Relaxed structures from a DFT study of the Ta-terminated rock-salt TaN(111) / CsCl-type RuAl(110) junction

They can include metastable forms and reference structures, such as a clean host or a free molecule. Learned potentials proposed many of the starting structures, and made any amorphous part.

The stack (Al40N48Ru40Ta48), relaxed in r2SCAN under constraints:
176
Lattice="6.0919 0 0 0 16.5144 0 0 0 33" pbc="T T F"
N 1.523 0.678 6.5
N 4.569 0.678 6.5
N 0 3.43 6.5
N 3.046 3.43 6.5
N 1.523 6.182 6.5
N 4.569 6.182 6.5
N 0 8.935 6.5
N 3.046 8.935 6.5
N 1.523 11.687 6.5
N 4.569 11.687 6.5
N 0 14.44 6.5
N 3.046 14.44 6.5
Ta 0 1.625 7.767
Ta 3.046 1.625 7.767
Ta 1.523 4.377 7.767
Ta 4.569 4.377 7.767
Ta 0 7.13 7.767
Ta 3.046 7.13 7.767
Ta 1.523 9.882 7.767
Ta 4.569 9.882 7.767
Ta 0 12.635 7.767
Ta 3.046 12.635 7.767
Ta 1.523 15.387 7.767
Ta 4.569 15.387 7.767
N 1.523 2.573 9.034
N 4.569 2.573 9.034
N 0 5.325 9.034
N 3.046 5.325 9.034
N 1.523 8.077 9.034
N 4.569 8.077 9.034
N 0 10.83 9.034
N 3.046 10.83 9.034
N 1.523 13.582 9.034
N 4.569 13.582 9.034
N 0 16.335 9.034
N 3.046 16.335 9.034
Ta 1.518 0.502 10.423
Ta 4.564 0.502 10.424
Ta 0.002 3.585 10.351
Ta 3.049 3.585 10.351
Ta 1.538 5.98 10.425
Ta 4.584 5.979 10.425
Ta 0.016 9.098 10.362
Ta 3.063 9.098 10.362
Ta 1.515 11.492 10.436
Ta 4.561 11.491 10.435
Ta 3.011 14.591 10.351
Ta 6.057 14.591 10.351
N 3.041 1.683 11.499
N 6.087 1.683 11.499
N 0.042 7.171 11.464
N 3.088 7.171 11.465
N 3.007 12.644 11.588
N 6.053 12.644 11.588
N 1.533 4.166 11.819
N 4.579 4.166 11.819
N 1.564 9.641 11.83
N 4.61 9.642 11.83
N 1.461 15.084 11.83
N 4.506 15.085 11.83
Ta 2.96 16.294 12.821
Ta 6.006 16.294 12.821
Ta 0.011 5.29 12.906
Ta 3.057 5.29 12.906
Ta 1.583 7.67 12.947
Ta 4.629 7.671 12.947
Ta 0.056 10.757 12.919
Ta 3.101 10.758 12.918
Ta 1.519 2.246 12.964
Ta 4.564 2.246 12.964
Ta 1.454 13.235 13.082
Ta 4.5 13.235 13.083
N 3.02 3.337 14.11
N 6.066 3.337 14.11
N 0.116 8.773 14.112
N 3.162 8.773 14.112
N 2.955 14.408 14.149
N 6.001 14.408 14.149
N 1.394 0.428 14.239
N 4.44 0.428 14.239
N 1.587 5.888 14.351
N 4.633 5.888 14.351
N 1.58 11.304 14.374
N 4.626 11.305 14.374
Ta 0.071 12.424 15.429
Ta 3.117 12.425 15.429
Ta 2.878 1.429 15.474
Ta 5.924 1.429 15.474
Ta 1.438 4.047 15.515
Ta 4.484 4.047 15.515
Ta 0.107 6.875 15.527
Ta 3.153 6.875 15.527
Ta 1.7 9.523 15.508
Ta 4.746 9.523 15.508
Ta 1.416 15.176 15.487
Ta 4.462 15.176 15.488
Ru 0.882 13.766 17.548
Ru 3.928 13.766 17.548
Ru 0.731 5.494 17.609
Ru 3.777 5.494 17.609
Ru 0.418 9.602 17.622
Ru 3.464 9.602 17.622
Ru 1.117 1.368 17.659
Ru 4.163 1.368 17.659
Al 2.513 3.379 17.942
Al 5.559 3.379 17.942
Al 2.145 11.659 17.922
Al 5.191 11.659 17.922
Al 2.562 15.874 17.881
Al 5.608 15.874 17.881
Al 2.07 7.578 17.952
Al 5.116 7.578 17.952
Al 2.43 1.343 19.949
Al 5.476 1.343 19.949
Ru 0.876 3.406 19.935
Ru 3.922 3.406 19.935
Al 2.299 5.481 19.906
Al 5.345 5.481 19.906
Ru 0.687 7.558 19.935
Ru 3.732 7.558 19.935
Ru 0.721 11.662 19.907
Ru 3.767 11.662 19.907
Al 2.346 13.741 19.879
Al 5.392 13.741 19.879
Ru 0.9 15.798 19.895
Ru 3.946 15.798 19.895
Al 2.209 9.61 19.966
Al 5.255 9.61 19.966
Ru 0.842 1.343 22.046
Ru 3.888 1.343 22.046
Al 2.348 3.415 22.049
Al 5.394 3.415 22.05
Ru 0.788 5.479 22.026
Ru 3.834 5.479 22.026
Al 2.292 11.677 22.04
Al 5.337 11.677 22.04
Ru 0.804 13.732 22.013
Ru 3.85 13.732 22.013
Al 2.357 15.792 22.029
Al 5.403 15.792 22.029
Al 2.279 7.54 22.052
Al 5.325 7.54 22.052
Ru 0.751 9.609 22.052
Ru 3.797 9.609 22.052
Al 2.319 1.35 24.133
Al 5.365 1.35 24.133
Ru 0.796 3.414 24.133
Ru 3.842 3.414 24.133
Al 2.319 5.478 24.133
Al 5.365 5.478 24.133
Ru 0.796 7.543 24.133
Ru 3.842 7.543 24.133
Al 2.319 9.607 24.133
Al 5.365 9.607 24.133
Ru 0.796 11.671 24.133
Ru 3.842 11.671 24.133
Al 2.319 13.736 24.133
Al 5.365 13.736 24.133
Ru 0.796 15.8 24.133
Ru 3.842 15.8 24.133
Ru 0.796 1.35 26.238
Ru 3.842 1.35 26.238
Al 2.319 3.414 26.238
Al 5.365 3.414 26.238
Ru 0.796 5.478 26.238
Ru 3.842 5.478 26.238
Al 2.319 7.543 26.238
Al 5.365 7.543 26.238
Ru 0.796 9.607 26.238
Ru 3.842 9.607 26.238
Al 2.319 11.671 26.238
Al 5.365 11.671 26.238
Ru 0.796 13.736 26.238
Ru 3.842 13.736 26.238
Al 2.319 15.8 26.238
Al 5.365 15.8 26.238

The stack (Al40N48Ru40Ta48), relaxed in r2SCAN under constraints:
176
Lattice="6.0919 0 0 0 16.5144 0 0 0 33" pbc="T T F"
N 1.523 0.678 6.5
N 4.569 0.678 6.5
N 0 3.43 6.5
N 3.046 3.43 6.5
N 1.523 6.182 6.5
N 4.569 6.182 6.5
N 0 8.935 6.5
N 3.046 8.935 6.5
N 1.523 11.687 6.5
N 4.569 11.687 6.5
N 0 14.44 6.5
N 3.046 14.44 6.5
Ta 0 1.625 7.767
Ta 3.046 1.625 7.767
Ta 1.523 4.377 7.767
Ta 4.569 4.377 7.767
Ta 0 7.13 7.767
Ta 3.046 7.13 7.767
Ta 1.523 9.882 7.767
Ta 4.569 9.882 7.767
Ta 0 12.635 7.767
Ta 3.046 12.635 7.767
Ta 1.523 15.387 7.767
Ta 4.569 15.387 7.767
N 1.523 2.573 9.034
N 4.569 2.573 9.034
N 0 5.325 9.034
N 3.046 5.325 9.034
N 1.523 8.077 9.034
N 4.569 8.077 9.034
N 0 10.83 9.034
N 3.046 10.83 9.034
N 1.523 13.582 9.034
N 4.569 13.582 9.034
N 0 16.335 9.034
N 3.046 16.335 9.034
Ta 3.172 3.504 10.342
Ta 5.946 3.57 10.349
Ta 1.395 11.761 10.342
Ta 4.716 11.829 10.35
Ta 1.678 0.806 10.412
Ta 4.427 0.872 10.365
Ta 4.699 6.164 10.392
Ta 1.413 6.281 10.399
Ta 0.142 9.13 10.367
Ta 2.891 9.063 10.413
Ta 5.962 14.423 10.391
Ta 3.157 14.538 10.4
N 3.121 7.207 11.463
N 1.449 15.463 11.466
N 1.494 4.299 11.608
N 3.073 12.556 11.604
N 6.051 1.77 11.671
N 5.981 7.427 11.694
N 4.609 10.027 11.671
N 4.679 15.684 11.696
N 3.055 1.884 11.806
N 4.48 4.43 11.819
N 1.513 10.142 11.807
N 0.09 12.69 11.82
Ta 0.043 5.502 12.736
Ta 4.525 13.76 12.737
Ta 2.85 5.546 12.813
Ta 1.589 8.18 12.834
Ta 1.721 13.801 12.817
Ta 2.98 16.437 12.834
Ta 4.368 8.232 12.959
Ta 0.201 16.492 12.959
Ta 1.45 2.568 13.097
Ta 3.118 10.828 13.098
Ta 4.55 2.636 13.203
Ta 0.018 10.894 13.202
N 4.452 6.354 14.081
N 0.116 14.613 14.081
N 4.605 0.686 14.165
N 2.939 3.747 14.165
N 6.049 3.8 14.15
N 1.346 6.433 14.169
N 6.056 8.943 14.165
N 1.63 12.004 14.168
N 4.613 12.06 14.151
N 3.223 14.694 14.171
N 1.698 0.781 14.383
N 2.872 9.038 14.382
Ta 0.075 1.784 15.379
Ta 4.493 10.045 15.378
Ta 3.198 1.814 15.456
Ta 1.418 4.569 15.469
Ta 4.472 4.58 15.456
Ta 2.856 7.233 15.461
Ta 5.891 7.269 15.481
Ta 1.371 10.072 15.453
Ta 0.099 12.839 15.456
Ta 3.152 12.828 15.469
Ta 1.711 15.49 15.462
Ta 4.769 15.527 15.482
Ru 0.843 3.26 17.525
Ru 3.894 3.285 17.55
Ru 0.669 11.541 17.55
Ru 3.72 11.517 17.525
Ru 1.11 7.392 17.591
Ru 4.15 7.39 17.586
Ru 0.415 15.648 17.588
Ru 3.456 15.65 17.592
Al 2.111 1.17 17.908
Al 5.153 1.169 17.881
Al 2.513 5.358 17.882
Al 5.569 5.36 17.87
Al 2.453 9.427 17.909
Al 5.502 9.425 17.882
Al 2.051 13.615 17.881
Al 5.087 13.617 17.869
Al 2.304 3.255 19.844
Al 2.26 11.512 19.844
Ru 0.682 1.169 19.886
Ru 3.735 1.177 19.881
Al 5.358 3.255 19.854
Ru 0.864 5.319 19.866
Ru 3.912 5.327 19.869
Al 2.385 7.375 19.92
Al 5.441 7.373 19.911
Ru 0.83 9.435 19.881
Ru 3.883 9.426 19.887
Al 5.297 11.512 19.853
Ru 0.652 13.583 19.869
Ru 3.7 13.576 19.866
Al 2.179 15.631 19.92
Al 5.215 15.63 19.911
Al 2.257 1.18 22.004
Al 5.299 1.182 22.006
Ru 0.769 3.239 21.978
Ru 3.811 3.244 21.975
Al 2.318 5.302 21.997
Al 5.368 5.299 21.997
Ru 0.801 7.367 22.008
Ru 3.85 7.367 22.008
Al 2.308 9.437 22.004
Al 5.357 9.439 22.007
Ru 0.754 11.5 21.976
Ru 3.795 11.496 21.979
Al 2.246 13.56 21.996
Al 5.288 13.557 21.996
Ru 0.714 15.624 22.008
Ru 3.763 15.625 22.008
Ru 0.759 1.179 24.091
Ru 3.805 1.179 24.091
Al 2.282 3.243 24.091
Al 5.328 3.243 24.091
Ru 0.759 5.308 24.091
Ru 3.805 5.308 24.091
Al 2.282 7.372 24.091
Al 5.328 7.372 24.091
Ru 0.759 9.436 24.091
Ru 3.805 9.436 24.091
Al 2.282 11.5 24.091
Al 5.328 11.5 24.091
Ru 0.759 13.565 24.091
Ru 3.805 13.565 24.091
Al 2.282 15.629 24.091
Al 5.328 15.629 24.091
Al 2.282 1.179 26.196
Al 5.328 1.179 26.196
Ru 0.759 3.243 26.196
Ru 3.805 3.243 26.196
Al 2.282 5.308 26.196
Al 5.328 5.308 26.196
Ru 0.759 7.372 26.196
Ru 3.805 7.372 26.196
Al 2.282 9.436 26.196
Al 5.328 9.436 26.196
Ru 0.759 11.5 26.196
Ru 3.805 11.5 26.196
Al 2.282 13.565 26.196
Al 5.328 13.565 26.196
Ru 0.759 15.629 26.196
Ru 3.805 15.629 26.196

The stack (Al40N48Ru40Ta48), relaxed in r2SCAN under constraints:
176
Lattice="6.0919 0 0 0 16.5144 0 0 0 33" pbc="T T F"
N 1.523 0.678 6.5
N 4.569 0.678 6.5
N 0 3.43 6.5
N 3.046 3.43 6.5
N 1.523 6.182 6.5
N 4.569 6.182 6.5
N 0 8.935 6.5
N 3.046 8.935 6.5
N 1.523 11.687 6.5
N 4.569 11.687 6.5
N 0 14.44 6.5
N 3.046 14.44 6.5
Ta 0 1.625 7.767
Ta 3.046 1.625 7.767
Ta 1.523 4.377 7.767
Ta 4.569 4.377 7.767
Ta 0 7.13 7.767
Ta 3.046 7.13 7.767
Ta 1.523 9.882 7.767
Ta 4.569 9.882 7.767
Ta 0 12.635 7.767
Ta 3.046 12.635 7.767
Ta 1.523 15.387 7.767
Ta 4.569 15.387 7.767
N 1.523 2.573 9.034
N 4.569 2.573 9.034
N 0 5.325 9.034
N 3.046 5.325 9.034
N 1.523 8.077 9.034
N 4.569 8.077 9.034
N 0 10.83 9.034
N 3.046 10.83 9.034
N 1.523 13.582 9.034
N 4.569 13.582 9.034
N 0 16.335 9.034
N 3.046 16.335 9.034
Ta 4.526 0.657 10.345
Ta 1.596 0.771 10.329
Ta 1.396 6.367 10.346
Ta 0.041 8.915 10.346
Ta 2.973 9.019 10.329
Ta 3.182 14.621 10.348
Ta 3.051 3.347 10.421
Ta 6.06 3.484 10.441
Ta 4.706 6.347 10.359
Ta 1.516 11.606 10.422
Ta 4.611 11.744 10.437
Ta 5.959 14.6 10.354
N 1.621 4.546 11.468
N 2.952 12.799 11.46
N 4.445 4.592 11.601
N 0.121 12.853 11.613
N 6.066 1.482 11.677
N 3.084 7.224 11.689
N 4.596 9.739 11.678
N 1.488 15.483 11.682
N 3.035 1.464 11.776
N 0.012 7.278 11.831
N 1.537 9.72 11.777
N 4.566 15.537 11.828
Ta 1.479 2.683 12.684
Ta 4.539 2.672 12.688
Ta 0.032 10.929 12.684
Ta 3.092 10.94 12.683
Ta 0.035 5.281 12.805
Ta 4.527 13.547 12.813
Ta 2.889 5.433 12.973
Ta 1.69 13.693 12.969
Ta 1.602 7.969 13.161
Ta 4.591 8.015 13.183
Ta 2.972 16.221 13.154
Ta 6.073 16.273 13.186
N 4.493 0.896 14.145
N 1.458 0.978 14.105
N 2.945 3.517 14.062
N 5.977 3.492 14.076
N 0.078 9.156 14.146
N 3.118 9.237 14.108
N 1.629 11.777 14.061
N 4.688 11.752 14.074
N 4.566 6.068 14.182
N 0.01 14.324 14.179
N 1.345 6.131 14.354
N 3.226 14.394 14.368
Ta 2.947 1.692 15.445
Ta 1.355 4.351 15.448
Ta 2.975 7.146 15.388
Ta 5.956 7.182 15.439
Ta 1.629 9.95 15.446
Ta 3.217 12.606 15.45
Ta 1.598 15.404 15.389
Ta 4.714 15.439 15.445
Ta 5.99 1.714 15.457
Ta 4.385 4.373 15.457
Ta 4.678 9.974 15.459
Ta 0.187 12.632 15.456
Ru 2.375 0.38 17.505
Ru 5.424 0.397 17.527
Ru 2.197 8.638 17.508
Ru 5.24 8.653 17.525
Ru 2.648 4.505 17.557
Ru 5.696 4.5 17.562
Ru 1.925 12.763 17.558
Ru 4.968 12.757 17.562
Al 1.013 2.471 17.864
Al 4.046 2.47 17.866
Al 0.937 6.541 17.897
Al 3.99 6.539 17.881
Al 0.526 10.727 17.866
Al 3.559 10.727 17.865
Al 0.582 14.796 17.881
Al 3.636 14.798 17.9
Al 0.797 0.368 19.84
Al 3.831 0.366 19.831
Al 0.741 8.623 19.831
Al 3.775 8.624 19.839
Ru 2.398 2.436 19.852
Ru 5.442 2.437 19.855
Al 0.872 4.485 19.906
Al 3.919 4.486 19.904
Ru 2.366 6.537 19.87
Ru 5.406 6.543 19.87
Ru 2.174 10.693 19.853
Ru 5.222 10.693 19.856
Al 0.653 12.743 19.904
Al 3.7 12.742 19.907
Ru 2.206 14.795 19.87
Ru 5.258 14.8 19.87
Ru 2.295 0.355 21.964
Ru 5.338 0.357 21.962
Al 0.804 2.415 21.985
Al 3.846 2.415 21.986
Ru 2.331 4.481 21.996
Ru 5.376 4.481 21.998
Al 0.791 6.552 21.993
Al 3.837 6.553 21.995
Ru 2.277 8.612 21.965
Ru 5.325 8.613 21.963
Al 0.725 10.673 21.986
Al 3.767 10.673 21.985
Ru 2.24 12.739 21.996
Ru 5.288 12.738 21.997
Al 0.735 14.811 21.996
Al 3.781 14.809 21.994
Al 0.763 0.359 24.08
Al 3.809 0.359 24.08
Ru 2.286 2.423 24.08
Ru 5.332 2.423 24.08
Al 0.763 4.488 24.08
Al 3.809 4.488 24.08
Ru 2.286 6.552 24.08
Ru 5.332 6.552 24.08
Al 0.763 8.616 24.08
Al 3.809 8.616 24.08
Ru 2.286 10.68 24.08
Ru 5.332 10.68 24.08
Al 0.763 12.745 24.08
Al 3.809 12.745 24.08
Ru 2.286 14.809 24.08
Ru 5.332 14.809 24.08
Ru 2.286 0.359 26.186
Ru 5.332 0.359 26.186
Al 0.763 2.423 26.186
Al 3.809 2.423 26.186
Ru 2.286 4.488 26.186
Ru 5.332 4.488 26.186
Al 0.763 6.552 26.186
Al 3.809 6.552 26.186
Ru 2.286 8.616 26.186
Ru 5.332 8.616 26.186
Al 0.763 10.68 26.186
Al 3.809 10.68 26.186
Ru 2.286 12.745 26.186
Ru 5.332 12.745 26.186
Al 0.763 14.809 26.186
Al 3.809 14.809 26.186

The stack (Al40N48Ru40Ta48), relaxed in r2SCAN under constraints:
176
Lattice="6.0919 0 0 0 16.5144 0 0 0 33" pbc="T T F"
N 1.523 0.678 6.5
N 4.569 0.678 6.5
N 0 3.43 6.5
N 3.046 3.43 6.5
N 1.523 6.182 6.5
N 4.569 6.182 6.5
N 0 8.935 6.5
N 3.046 8.935 6.5
N 1.523 11.687 6.5
N 4.569 11.687 6.5
N 0 14.44 6.5
N 3.046 14.44 6.5
Ta 0 1.625 7.767
Ta 3.046 1.625 7.767
Ta 1.523 4.377 7.767
Ta 4.569 4.377 7.767
Ta 0 7.13 7.767
Ta 3.046 7.13 7.767
Ta 1.523 9.882 7.767
Ta 4.569 9.882 7.767
Ta 0 12.635 7.767
Ta 3.046 12.635 7.767
Ta 1.523 15.387 7.767
Ta 4.569 15.387 7.767
N 1.523 2.573 9.034
N 4.569 2.573 9.034
N 0 5.325 9.034
N 3.046 5.325 9.034
N 1.523 8.077 9.034
N 4.569 8.077 9.034
N 0 10.83 9.034
N 3.046 10.83 9.034
N 1.523 13.582 9.034
N 4.569 13.582 9.034
N 0 16.335 9.034
N 3.046 16.335 9.034
Ta 3.04 3.58 10.327
Ta 6.086 3.58 10.327
Ta 3.04 14.575 10.348
Ta 6.086 14.575 10.348
Ta 1.524 0.475 10.431
Ta 4.57 0.475 10.431
Ta 1.526 6.002 10.43
Ta 4.572 6.002 10.43
Ta 3.039 9.092 10.386
Ta 6.085 9.092 10.386
Ta 1.525 11.45 10.453
Ta 4.571 11.45 10.453
N 0.001 1.658 11.502
N 3.047 1.658 11.502
N 0.001 7.178 11.54
N 3.047 7.178 11.54
N 0.002 12.653 11.49
N 3.048 12.653 11.49
N 1.517 4.149 11.789
N 4.563 4.149 11.789
N 1.517 15.109 11.799
N 4.563 15.109 11.799
N 1.516 9.654 11.878
N 4.562 9.654 11.878
Ta 3.04 16.224 12.849
Ta 6.086 16.224 12.849
Ta 3.039 5.284 12.874
Ta 6.085 5.284 12.874
Ta 1.523 2.218 12.966
Ta 4.569 2.218 12.966
Ta 1.522 7.728 13.028
Ta 4.568 7.728 13.028
Ta 3.037 10.784 13.001
Ta 6.083 10.784 13.001
Ta 1.526 13.178 12.97
Ta 4.572 13.178 12.969
N 3.045 3.338 14.062
N 6.091 3.338 14.062
N 3.044 14.367 14.089
N 6.09 14.367 14.089
N 1.518 0.41 14.235
N 4.564 0.41 14.235
N 3.042 8.827 14.205
N 6.088 8.827 14.205
N 1.518 5.822 14.295
N 4.564 5.822 14.294
N 1.516 11.385 14.454
N 4.562 11.385 14.454
Ta 3.043 1.466 15.351
Ta 6.089 1.466 15.351
Ta 1.521 4.005 15.49
Ta 4.567 4.005 15.49
Ta 3.043 6.856 15.458
Ta 6.089 6.856 15.458
Ta 3.039 12.504 15.507
Ta 6.085 12.504 15.507
Ta 1.518 15.234 15.474
Ta 4.564 15.234 15.474
Ta 1.518 9.507 15.648
Ta 4.564 9.507 15.648
Ru 3.044 15.799 17.545
Ru 6.09 15.799 17.545
Ru 3.044 3.606 17.579
Ru 6.09 3.606 17.579
Ru 0 7.819 17.711
Ru 3.046 7.819 17.711
Ru 0 11.548 17.716
Ru 3.046 11.548 17.716
Al 1.521 1.45 17.777
Al 4.567 1.45 17.777
Al 1.522 5.704 17.882
Al 4.568 5.704 17.882
Al 1.522 13.669 17.85
Al 4.568 13.669 17.85
Al 1.523 9.69 18.309
Al 4.569 9.69 18.309
Ru 3.045 1.44 19.815
Ru 6.091 1.44 19.815
Al 1.522 3.501 19.895
Al 4.568 3.501 19.895
Ru 3.045 5.566 19.878
Ru 6.091 5.566 19.877
Ru -0.001 13.831 19.868
Ru 3.045 13.832 19.868
Al 1.522 15.889 19.862
Al 4.568 15.889 19.862
Al 1.522 7.596 19.998
Al 4.568 7.596 19.998
Al 1.523 11.802 19.99
Al 4.569 11.802 19.99
Ru 0 9.697 20.191
Ru 3.046 9.697 20.191
Al 1.522 1.433 22.002
Al 4.568 1.433 22.002
Ru 3.045 3.485 22.028
Ru 6.091 3.485 22.028
Al 1.522 5.536 22.039
Al 4.568 5.536 22.039
Al 1.522 13.851 22.032
Al 4.568 13.851 22.032
Ru 3.045 15.899 22.016
Ru 6.091 15.899 22.016
Ru 3.045 7.596 22.086
Ru 6.091 7.596 22.086
Ru -0.001 11.793 22.082
Ru 3.045 11.793 22.082
Al 1.522 9.695 22.194
Al 4.568 9.695 22.194
Ru 3.045 1.439 24.158
Ru 6.091 1.439 24.158
Al 1.522 3.503 24.158
Al 4.568 3.503 24.158
Ru 3.045 5.567 24.158
Ru 6.091 5.567 24.158
Al 1.522 7.632 24.158
Al 4.568 7.632 24.158
Ru 3.045 9.696 24.158
Ru 6.091 9.696 24.158
Al 1.522 11.76 24.158
Al 4.568 11.76 24.158
Ru 3.045 13.824 24.158
Ru 6.091 13.824 24.158
Al 1.522 15.889 24.158
Al 4.568 15.889 24.158
Al 1.522 1.439 26.264
Al 4.568 1.439 26.264
Ru 3.045 3.503 26.264
Ru 6.091 3.503 26.264
Al 1.522 5.567 26.264
Al 4.568 5.567 26.264
Ru 3.045 7.632 26.264
Ru 6.091 7.632 26.264
Al 1.522 9.696 26.264
Al 4.568 9.696 26.264
Ru 3.045 11.76 26.264
Ru 6.091 11.76 26.264
Al 1.522 13.825 26.264
Al 4.568 13.825 26.264
Ru 3.045 15.889 26.264
Ru 6.091 15.889 26.264

The stack (Al39N48Ru39Ta48), relaxed in r2SCAN under constraints:
174
Lattice="6.0919 0 0 0 16.5144 0 0 0 33" pbc="T T F"
N 1.523 0.678 6.5
N 4.569 0.678 6.5
N 0 3.43 6.5
N 3.046 3.43 6.5
N 1.523 6.182 6.5
N 4.569 6.182 6.5
N 0 8.935 6.5
N 3.046 8.935 6.5
N 1.523 11.687 6.5
N 4.569 11.687 6.5
N 0 14.44 6.5
N 3.046 14.44 6.5
Ta 0 1.625 7.767
Ta 3.046 1.625 7.767
Ta 1.523 4.377 7.767
Ta 4.569 4.377 7.767
Ta 0 7.13 7.767
Ta 3.046 7.13 7.767
Ta 1.523 9.882 7.767
Ta 4.569 9.882 7.767
Ta 0 12.635 7.767
Ta 3.046 12.635 7.767
Ta 1.523 15.387 7.767
Ta 4.569 15.387 7.767
N 1.523 2.573 9.034
N 4.569 2.573 9.034
N 0 5.325 9.034
N 3.046 5.325 9.034
N 1.523 8.077 9.034
N 4.569 8.077 9.034
N 0 10.83 9.034
N 3.046 10.83 9.034
N 1.523 13.582 9.034
N 4.569 13.582 9.034
N 0 16.335 9.034
N 3.046 16.335 9.034
Ta 1.515 0.822 10.337
Ta 4.563 0.822 10.336
Ta 1.511 6.35 10.327
Ta 4.567 6.355 10.331
Ta 0.002 3.26 10.411
Ta 3.048 3.261 10.411
Ta 0.007 8.8 10.418
Ta 3.043 8.8 10.419
Ta 1.51 11.866 10.394
Ta 4.558 11.864 10.399
Ta 0.005 14.224 10.437
Ta 3.046 14.224 10.437
N 1.525 4.455 11.455
N 4.572 4.454 11.452
N 1.523 9.956 11.566
N 4.572 9.954 11.585
N 1.523 15.385 11.568
N 4.569 15.378 11.576
N 3.04 1.328 11.803
N 6.082 1.327 11.804
N 0.001 6.908 11.779
N 3.029 6.907 11.773
N 3.033 12.413 11.878
N 6.085 12.414 11.879
Ta 1.513 2.532 12.807
Ta 4.559 2.535 12.807
Ta 1.514 8.049 12.822
Ta 4.559 8.029 12.798
Ta 0.003 4.97 12.919
Ta 3.05 4.97 12.917
Ta 1.513 13.534 12.985
Ta 4.558 13.537 12.97
Ta 0.004 16.017 13.048
Ta 3.042 16.017 13.047
Ta 0.017 10.508 13.07
Ta 3.031 10.505 13.064
N 1.522 6.027 14.049
N 1.52 0.691 14.101
N 4.566 0.679 14.108
N 4.567 6.03 14.05
N 3.04 3.209 14.226
N 6.084 3.209 14.226
N 3.05 8.564 14.238
N 6.074 8.565 14.237
N 1.521 11.622 14.218
N 4.565 11.58 14.22
N 3.047 14.011 14.442
N 6.075 14.011 14.442
Ta 4.564 15.232 15.349
Ta 3.04 1.434 15.44
Ta 6.088 1.434 15.44
Ta 4.565 9.573 15.409
Ta 1.518 15.211 15.376
Ta 1.52 4.185 15.481
Ta 4.566 4.19 15.481
Ta 0 6.817 15.463
Ta 3.04 6.817 15.464
Ta 1.519 9.532 15.499
Ta 0.021 12.221 15.698
Ta 3.015 12.221 15.699
Ru 0.014 8.48 17.528
Ru 3.016 8.477 17.529
Ru 0.013 16.342 17.451
Ru 3.026 16.342 17.451
Ru 3.043 4.148 17.604
Ru 6.086 4.148 17.604
Ru 1.519 10.876 17.663
Al 4.564 2.043 17.753
Al 1.518 2.056 17.754
Al 1.517 6.257 17.785
Al 4.564 6.263 17.782
Al 4.561 10.662 17.845
Al 1.518 14.017 17.805
Al 4.565 14.172 17.835
Al 1.518 16.498 19.748
Al 4.565 16.49 19.746
Ru 3.042 2.043 19.76
Ru 6.087 2.044 19.76
Al 1.518 4.138 19.822
Al 4.564 4.138 19.821
Ru 3.042 6.234 19.774
Ru 6.085 6.234 19.775
Al 1.517 8.298 19.78
Al 4.563 8.306 19.795
Ru 0.007 10.377 19.816
Ru 3.027 10.377 19.817
Ru 0.003 14.422 19.813
Ru 3.033 14.422 19.813
Al 1.517 12.384 19.968
Al 4.564 12.407 20.008
Ru 3.041 0.009 21.897
Ru 6.088 0.009 21.898
Al 1.518 2.072 21.905
Al 4.564 2.07 21.905
Ru 3.043 4.143 21.91
Ru 6.085 4.143 21.91
Al 1.518 6.21 21.917
Al 4.563 6.216 21.914
Ru 3.036 8.283 21.908
Ru 6.091 8.282 21.908
Al 1.518 14.469 21.95
Al 4.564 14.47 21.946
Al 1.517 10.33 21.956
Al 4.564 10.329 21.959
Ru 3.039 12.399 21.983
Ru 6.089 12.399 21.983
Al 1.518 0.015 24.023
Al 4.564 0.015 24.023
Ru 3.041 2.079 24.023
Ru 6.087 2.079 24.023
Al 1.518 4.143 24.023
Al 4.564 4.143 24.023
Ru 3.041 6.208 24.023
Ru 6.087 6.208 24.023
Al 1.518 8.272 24.023
Al 4.564 8.272 24.023
Ru 3.041 10.336 24.023
Ru 6.087 10.336 24.023
Al 1.518 12.401 24.023
Al 4.564 12.401 24.023
Ru 3.041 14.465 24.023
Ru 6.087 14.465 24.023
Ru 3.041 0.015 26.128
Ru 6.087 0.015 26.128
Al 1.518 2.079 26.128
Al 4.564 2.079 26.128
Ru 3.041 4.143 26.128
Ru 6.087 4.143 26.128
Al 1.518 6.208 26.128
Al 4.564 6.208 26.128
Ru 3.041 8.272 26.128
Ru 6.087 8.272 26.128
Al 1.518 10.336 26.128
Al 4.564 10.336 26.128
Ru 3.041 12.401 26.128
Ru 6.087 12.401 26.128
Al 1.518 14.465 26.128
Al 4.564 14.465 26.128
